Relaxed point defects in Ni21InB20 (Pm-3m)

Each is one defect in a periodic cell, named by the atoms that it adds and removes. Nearby atoms may have rearranged, and its site needn't be the most stable one. Unless it was free, the lattice is the bulk crystal's, which may come from another functional.

One interstitial H atom (B20HInNi21), relaxed in r2SCAN with the lattice free:
43
Lattice="0.0054 -7.1257 -0.0097 7.1373 7.1203 0.0042 -0.0109 7.1354 7.1354" pbc="T T T"
Ni 0.007 -1.905 0.001
B 4.991 4.962 0.003
B 5.683 1.442 1.445
Ni 1.493 -3.572 1.465
B 1.496 -1.482 1.466
Ni 3.584 -1.515 1.491
B 1.508 1.463 1.466
Ni 3.589 1.478 1.481
Ni 5.646 3.538 1.532
B 5.666 5.642 1.475
Ni 0.013 -0.004 1.891
B 0.017 -2.136 2.129
B 2.173 -0.01 2.138
B 0.035 2.119 2.122
B 4.987 7.115 2.149
H 5.59 3.272 3.276
Ni 1.473 -1.472 3.558
Ni 1.488 1.471 3.557
In 3.302 3.59 3.593
Ni 7.132 3.557 3.561
Ni 5.672 5.657 3.563
Ni 3.574 7.114 3.565
Ni 5.641 8.654 3.551
B 0.012 2.135 4.993
B -0.002 4.992 4.995
B 2.159 7.125 4.983
B 4.986 7.126 4.975
Ni 0.001 0.007 5.224
B 1.491 1.472 5.647
Ni 3.569 5.623 5.626
B 5.656 5.645 5.649
Ni 3.573 8.623 5.624
Ni 1.468 3.565 5.657
B 1.477 5.655 5.659
B 5.66 8.597 5.655
Ni 5.666 10.685 5.67
Ni 0.008 1.897 7.125
B 2.159 4.979 7.128
Ni 1.924 7.124 7.128
Ni 5.222 7.116 7.119
B 2.162 9.27 7.128
B 4.982 9.271 7.128
Ni 3.569 10.687 7.127
